Relaxed structures: CF on BiOI

In the stack, the two sheets are strained by up to about 3% to share a cell.

The stack (Bi12C34F34I12O12), relaxed in r2SCAN+rVV10:
104
Lattice="9.1009 0 0 3.7497 10.6063 0 0 0 26.5996" pbc="T T F"
I 4.55 0 7.007
I 8.209 1.768 7.007
I 2.767 3.535 7.007
I 6.425 5.303 7.007
I 10.084 7.071 7.007
I 4.642 8.839 7.007
Bi 1.829 0.884 8.863
Bi 5.488 2.652 8.863
Bi 9.146 4.419 8.863
Bi 3.704 6.187 8.863
Bi 7.363 7.955 8.863
Bi 11.021 9.722 8.863
O 0 0 10.065
O 6.38 0.884 10.093
O 3.659 1.768 10.065
O 0.938 2.652 10.093
O 7.317 3.535 10.065
O 4.596 4.419 10.093
O 1.875 5.303 10.065
O 8.254 6.187 10.093
O 5.533 7.071 10.065
O 2.812 7.955 10.093
O 9.192 8.839 10.065
O 6.471 9.722 10.093
Bi 4.55 0 11.295
Bi 8.209 1.768 11.295
Bi 2.767 3.536 11.295
Bi 6.425 5.303 11.295
Bi 10.084 7.071 11.295
Bi 4.642 8.839 11.295
I 1.829 0.883 13.149
I 5.49 2.651 13.146
I 9.147 4.421 13.143
I 3.703 6.189 13.148
I 7.362 7.954 13.149
I 11.02 9.722 13.148
F 5.558 0.377 16.36
F 3.103 1.001 16.362
F 0.644 1.626 16.362
F 7.29 2.25 16.36
F 4.832 2.874 16.366
F 2.378 3.498 16.36
F 9.022 4.12 16.368
F 6.567 4.745 16.36
F 4.111 5.367 16.365
F 10.755 5.993 16.36
F 8.299 6.616 16.361
F 5.841 7.241 16.361
F 3.385 7.865 16.361
F 10.03 8.488 16.362
F 7.576 9.114 16.363
F 5.119 9.735 16.361
F 11.766 10.361 16.364
C 5.558 0.377 17.738
C 3.101 1.001 17.74
C 0.644 1.625 17.74
C 7.289 2.249 17.738
C 4.833 2.873 17.743
C 2.377 3.497 17.738
C 9.022 4.12 17.745
C 6.566 4.745 17.738
C 4.11 5.368 17.742
C 10.754 5.993 17.738
C 8.299 6.616 17.738
C 5.842 7.24 17.738
C 3.386 7.864 17.738
C 10.03 8.488 17.739
C 7.575 9.113 17.74
C 5.119 9.736 17.738
C 11.764 10.36 17.741
C 0.311 0.171 18.224
C 6.956 0.794 18.223
C 4.5 1.418 18.225
C 2.044 2.042 18.223
C 8.688 2.666 18.226
C 6.232 3.29 18.223
C 3.776 3.914 18.226
C 10.421 4.538 18.224
C 7.965 5.162 18.225
C 5.509 5.786 18.224
C 3.052 6.409 18.223
C 9.697 7.033 18.223
C 7.241 7.657 18.223
C 4.785 8.281 18.223
C 11.43 8.905 18.224
C 8.973 9.529 18.224
C 6.517 10.153 18.224
F 0.311 0.171 19.6
F 6.954 0.794 19.599
F 4.499 1.416 19.601
F 2.043 2.043 19.599
F 8.688 2.664 19.602
F 6.234 3.29 19.6
F 3.775 3.913 19.602
F 10.422 4.538 19.6
F 7.962 5.162 19.601
F 5.508 5.786 19.6
F 3.051 6.411 19.599
F 9.697 7.033 19.599
F 7.241 7.657 19.599
F 4.785 8.281 19.599
F 11.429 8.904 19.6
F 8.973 9.53 19.6
F 6.516 10.153 19.6
